Relaxed surfaces of HgMg2S3 (Cmc21)

Miller indices refer to the conventional cell with roughly a = 12.2 Å, b = 7.1 Å, c = 6.6 Å. A slab's termination, or an adsorbate's site, needn't be the most stable one. Unless it was free, the lattice is the bulk crystal's, which may come from another functional.

A (110) slab (4 Hg, 8 Mg and 12 S atoms), relaxed in r2SCAN:
24
Lattice="6.622 0 0 0 7.043 0 0 0 24.5069" pbc="T T F"
S 0.696 3.971 7.123
S 4.204 6.696 7.075
Hg 2.974 4.662 7.564
Mg 6.417 6.105 7.643
Mg 3.385 0.704 9.111
S 0.917 0.572 9.153
Mg 0.033 2.863 9.178
S 4.204 2.99 9.248
S 4.115 6.448 11.102
S 0.921 3.973 11.204
Mg 3.383 4.1 11.254
Hg 0.083 6.402 11.316
Hg 3.394 0.641 13.191
Mg 0.072 2.943 13.253
S 4.232 3.07 13.303
S 0.804 0.595 13.404
S 0.893 4.053 15.259
Mg 3.344 4.18 15.329
Mg 0.074 6.339 15.396
S 4.228 6.471 15.354
Mg 3.106 0.938 16.864
Hg 6.285 2.381 16.943
S 0.893 0.347 17.432
S 4.007 3.072 17.384

A (100) slab (4 Hg, 8 Mg and 12 S atoms), relaxed in r2SCAN with the first 8 atoms held:
24
Lattice="6.622 0 0 0 7.0462 0 0 0 24.4624" pbc="T T F"
S 4.04 2.277 11.204
Hg 6.614 2.306 11.204
Hg 3.303 4.74 11.204
S 0.729 4.769 11.204
S 0.857 1.118 13.316
Mg 3.308 1.172 13.259
S 4.168 5.928 13.316
Mg 6.619 5.874 13.259
S 4.138 2.305 7.123
S 0.827 4.741 7.123
Mg 6.427 2.662 7.563
Mg 3.116 4.384 7.563
S 0.884 1.135 9.094
Mg 3.355 1.171 9.096
Mg 0.044 5.876 9.096
S 4.195 5.912 9.094
S 4.157 2.332 15.225
Mg 6.619 2.421 15.247
Mg 3.308 4.625 15.247
S 0.846 4.715 15.225
Hg 2.945 0.675 16.885
Hg 6.256 6.372 16.885
S 0.7 1.452 17.39
S 4.011 5.594 17.39

A (010) slab (6 Hg, 12 Mg and 18 S atoms), relaxed in r2SCAN:
36
Lattice="6.622 0 0 0 12.1971 0 0 0 22.6529" pbc="T T F"
S 0.848 2.205 6.989
S 0.848 9.992 6.989
S 0.634 6.099 7.11
Mg 3.056 2.045 7.773
Mg 3.056 10.152 7.773
Hg 0.199 0 7.874
Hg 2.903 6.099 7.87
S 4.158 0 8.336
Mg 0.048 4.074 8.305
Mg 0.048 8.123 8.305
S 4.208 4.021 8.542
S 4.208 8.176 8.542
S 0.807 0 10.63
S 0.955 4 10.624
S 0.955 8.198 10.624
Hg 3.341 0 10.87
Mg 3.409 4.083 10.885
Mg 3.409 8.115 10.885
Mg 0.098 2.016 11.768
Hg 0.03 6.099 11.783
Mg 0.098 10.181 11.768
S 4.266 2.099 12.028
S 4.118 6.099 12.023
S 4.266 10.098 12.028
S 0.897 2.078 14.111
S 0.897 10.12 14.111
Mg 3.359 2.025 14.348
S 0.847 6.099 14.317
Mg 3.359 10.172 14.348
Hg 6.214 0 14.783
Hg 3.51 6.099 14.779
Mg 6.367 4.054 14.88
Mg 6.367 8.143 14.88
S 3.945 0 15.543
S 4.159 3.893 15.664
S 4.159 8.304 15.664

A (310) slab (6 Hg, 12 Mg and 18 S atoms), relaxed in r2SCAN:
36
Lattice="6.622 0 0 0 12.2025 0 0 0 22.6183" pbc="T T F"
S 3.981 4.982 6.943
S 4.153 9.285 6.976
S 4.137 1.037 7.155
Mg 6.362 9.153 7.744
Mg 6.379 1.002 7.775
Hg 6.233 5.06 7.786
Hg 3.442 7.171 8.047
Mg 3.377 11.221 8.213
Mg 3.375 3.022 8.268
S 0.9 11.169 8.35
S 0.909 2.987 8.508
S 0.825 7.146 8.492
S 4.263 3.161 10.602
S 4.125 11.117 10.599
S 4.257 7.123 10.671
Mg 0.098 3.101 10.842
Mg 0.08 7.067 10.853
Hg 0.077 11.136 10.882
Hg 3.388 1.066 11.737
Mg 3.391 5.135 11.765
Mg 3.409 9.101 11.777
S 0.946 5.08 11.947
S 0.814 1.085 12.019
S 0.952 9.041 12.017
S 4.136 5.057 14.126
S 4.22 9.216 14.11
S 4.211 1.034 14.268
Mg 0.066 0.982 14.406
Mg 0.064 9.18 14.35
Hg 0.131 5.032 14.572
Hg 2.922 7.142 14.832
Mg 3.068 11.2 14.844
Mg 3.051 3.05 14.875
S 0.826 11.165 15.463
S 0.842 2.918 15.642
S 0.67 7.221 15.676
